Relaxed structures from a DFT study of one K atom on free-standing monolayer 1T-PtSe2 with two Se vacancies, one in each face and as close as they can be

They can include metastable forms and reference structures, such as a clean host or a free molecule. Learned potentials proposed many of the starting structures, and made any amorphous part.

A slab (KPt16Se30, net moment 1 μB), relaxed in r2SCAN+rVV10:
47
Lattice="14.737 0 0 -7.3685 12.7626 0 0 0 17" pbc="T T F"
Se 0.879 2.59 6.441
Se -4.688 12.232 6.441
Se 11.963 2.629 6.514
Se 4.649 2.686 6.511
Se -0.933 5.829 6.472
Se 2.772 5.842 6.504
Se -2.788 9.044 6.472
Se 0.93 9.048 6.472
Se 8.256 9.049 6.514
Se 4.648 9.098 6.536
Se -0.926 12.246 6.505
Se 2.832 12.243 6.536
Se 8.297 2.657 6.571
Se 10.126 5.849 6.555
Se 6.448 5.861 6.571
Pt 2.704 1.563 7.714
Pt -0.841 1.504 7.793
Pt 0.907 4.749 7.774
Pt 11.988 4.754 7.837
Pt -0.928 7.975 7.782
Pt 2.775 7.991 7.81
Pt 10.109 8.008 7.837
Pt -2.804 11.177 7.774
Pt 0.938 11.174 7.811
Pt -6.488 11.286 7.793
Pt 6.426 1.593 7.868
Pt 10.172 1.589 7.884
Pt 4.59 4.772 7.868
Pt 8.291 4.789 7.887
Pt 6.46 8.019 7.884
Pt 4.636 11.188 7.901
Se 4.507 0.517 9.122
Se 2.699 3.648 9.122
Se -0.881 3.688 9.13
Se -2.753 6.921 9.134
Se 0.904 6.907 9.116
Se -0.937 10.095 9.116
Se -4.617 10.159 9.129
Se 8.294 0.518 9.173
Se 12.094 0.526 9.158
Se 6.436 3.718 9.207
Se 10.153 3.721 9.201
Se 4.594 6.928 9.172
Se 8.297 6.936 9.201
Se 2.723 10.083 9.154
Se 6.5 10.214 9.158
K 0.916 0.54 10.559
